Relaxed structures: F-43m ZnSe(110) on P213 ZrOS(110)

2 cells of ZnSe(110) on 1 of ZrOS(110), with [001] along [001]; the film is strained by +1.1% and +1.1% in the plane and −0.7% along its normal. The learned potential PET-MAD placed the film on the substrate, for up to three pairs of terminations. DFT then relaxed up to 6 Å on each side of the interface, with the rest of the substrate held and the rest of the film rigid, and the same atoms of each slab alone.

The interface (20 O, 20 S, 20 Se, 20 Zn and 20 Zr atoms), relaxed in r2SCAN+rVV10:
100
Lattice="5.708 0 0 0 8.0724 0 0 0 53.76" pbc="T T F"
S 5.125 6.307 7.409
S 0.274 2.587 7.902
O 2.346 5.165 8.18
Zr 4.727 0.52 8.428
O 3.213 1.991 8.72
Zr 3.85 4.045 8.74
O 0.639 8.054 9.449
Zr 1.07 5.971 9.451
O 5.167 4.804 10.117
Zr 1.822 1.511 10.155
S 3.314 7.425 10.206
S 2.386 4.021 10.849
S 5.21 2.026 11.456
O 2.308 1.268 12.17
Zr 4.704 4.633 12.163
S 0.479 6.715 12.166
Zr 3.876 0 12.739
O 3.394 6.054 12.931
O 0.54 4.036 13.421
Zr 1.022 2.018 13.613
O 5.168 0.764 14.185
S 3.327 3.367 14.185
Zr 1.832 5.482 14.185
S 2.381 0 14.854
S 5.235 6.054 15.534
Zr 4.686 0.572 16.203
S 0.473 2.687 16.203
O 2.314 5.291 16.203
Zr 3.876 4.036 16.775
O 3.394 2.018 16.967
O 0.54 0 17.457
Zr 1.022 6.054 17.649
Zr 1.832 1.446 18.221
O 5.168 4.8 18.221
S 3.327 7.404 18.221
S 2.381 4.036 18.89
S 5.235 2.018 19.57
O 2.314 1.254 20.239
Zr 4.686 4.609 20.239
S 0.473 6.723 20.239
Zr 3.876 0 20.812
O 3.394 6.054 21.003
O 0.54 4.036 21.494
Zr 1.022 2.018 21.663
S 3.324 3.372 22.248
O 5.157 0.773 22.251
Zr 1.834 5.487 22.276
S 2.373 0.002 22.948
S 5.238 6.091 23.582
S 0.517 2.644 24.218
Zr 4.685 0.538 24.267
O 2.308 5.318 24.305
Zr 3.913 4.065 24.823
O 3.474 2.017 25.041
O 0.438 0.006 25.637
Zr 0.994 6.013 25.777
Zr 1.79 1.521 26.133
O 5.254 4.705 26.128
S 3.21 7.539 26.515
S 2.47 3.963 26.958
Se 0.117 1.99 28.32
Zn 4.519 4.173 28.267
Se 0.241 6.158 28.536
Zn 4.445 8.032 28.511
Se 2.994 0.093 30.439
Zn 1.592 2.127 30.357
Se 3.082 4.079 30.381
Zn 1.689 6.089 30.476
Zn 4.494 0.076 32.382
Se 0.189 2.09 32.367
Zn 4.473 4.092 32.379
Se 0.172 6.114 32.4
Se 3.038 0.065 34.359
Zn 1.627 2.083 34.359
Se 3.038 4.101 34.359
Zn 1.627 6.12 34.359
Zn 4.481 0.065 36.341
Se 0.184 2.083 36.341
Zn 4.481 4.101 36.341
Se 0.184 6.119 36.341
Se 3.038 0.065 38.323
Zn 1.627 2.083 38.323
Se 3.038 4.101 38.323
Zn 1.627 6.12 38.323
Zn 4.481 0.065 40.305
Se 0.184 2.083 40.305
Zn 4.481 4.101 40.305
Se 0.184 6.119 40.305
Se 3.053 0.071 42.299
Zn 1.636 2.09 42.262
Se 3.053 4.107 42.299
Zn 1.636 6.126 42.262
Se 0.179 2.092 44.248
Se 0.179 6.129 44.248
Zn 4.472 0.075 44.336
Zn 4.472 4.111 44.336
Zn 2.04 2.093 45.759
Zn 2.04 6.13 45.759
Se 3.152 0.075 46.379
Se 3.152 4.111 46.379

The strained slab of F-43m ZnSe(110) alone (20 Se and 20 Zn atoms), relaxed in r2SCAN+rVV10:
40
Lattice="5.708 0 0 0 8.0724 0 0 0 32" pbc="T T F"
Se 0.297 2.085 6.953
Se 0.298 6.121 6.953
Zn 4.895 0.067 7.573
Zn 4.895 4.104 7.572
Zn 1.618 2.085 8.996
Zn 1.618 6.12 8.996
Se 3.032 0.065 9.084
Se 3.034 4.102 9.084
Se 0.199 2.079 11.033
Se 0.198 6.117 11.034
Zn 4.49 0.063 11.07
Zn 4.491 4.099 11.07
Se 3.036 0.057 13.027
Zn 1.624 2.075 13.027
Se 3.036 4.093 13.027
Zn 1.624 6.111 13.027
Zn 4.478 0.057 15.009
Se 0.182 2.075 15.009
Zn 4.478 4.093 15.009
Se 0.182 6.111 15.009
Se 3.036 0.057 16.991
Zn 1.624 2.075 16.991
Se 3.036 4.093 16.991
Zn 1.624 6.111 16.991
Zn 4.478 0.057 18.973
Se 0.182 2.075 18.973
Zn 4.478 4.093 18.973
Se 0.182 6.111 18.973
Zn 1.634 2.081 20.93
Zn 1.634 6.117 20.93
Se 3.05 0.062 20.967
Se 3.05 4.098 20.967
Se 0.177 2.084 22.917
Se 0.177 6.12 22.917
Zn 4.47 0.067 23.005
Zn 4.47 4.103 23.005
Zn 2.037 2.085 24.427
Zn 2.037 6.121 24.427
Se 3.15 0.067 25.047
Se 3.15 4.103 25.047
